Relaxed point defects in CoGa2 (P4/mmm)

Each is one defect in a periodic cell, named by the atoms that it adds and removes. Nearby atoms may have rearranged, and its site needn't be the most stable one. Unless it was free, the lattice is the bulk crystal's, which may come from another functional.

One interstitial H atom (Co12Ga24H, net moment 0.7 μB), relaxed in r2SCAN with the lattice free:
37
Lattice="8.1922 0 0 -4.0961 -4.0961 7.8639 -16.3844 -16.3844 15.7278" pbc="T T T"
Ga -2.028 -4.084 3.938
Ga 2.068 -4.072 3.923
Co -4.076 -4.079 5.243
Co 0.02 -4.079 5.243
Ga -4.071 -6.128 6.548
Ga 0.016 -6.128 6.548
Ga 2.068 -4.075 6.548
Ga -2.028 -4.087 6.564
Co -8.153 -8.157 7.864
Co -4.095 -8.157 7.864
Co -4.095 -4.098 7.864
Co 0.039 -4.098 7.864
Ga -2.028 -8.278 9.175
Ga -6.124 -8.193 9.175
Ga -4.058 -6.128 9.175
Ga 0.003 -6.128 9.175
Co -8.153 -8.157 10.487
Co -4.095 -8.157 10.487
Ga -6.124 -12.267 11.802
Ga -8.164 -10.224 11.787
Ga -4.083 -10.224 11.787
Co -12.268 -12.272 13.107
Co -8.172 -12.272 13.107
Ga -12.26 -14.32 14.428
Ga -8.18 -14.32 14.428
Ga -10.22 -12.276 14.412
Ga -6.124 -12.264 14.428
Ga -10.22 -16.35 17.039
Ga -14.316 -16.265 17.039
H -14.316 -14.32 17.039
Ga -12.371 -14.32 17.039
Ga -8.069 -14.32 17.039
Co -16.383 -16.387 18.351
Co -12.249 -16.387 18.351
Ga -16.359 -18.416 19.666
Ga -12.273 -18.416 19.666
Ga -14.316 -16.376 19.651
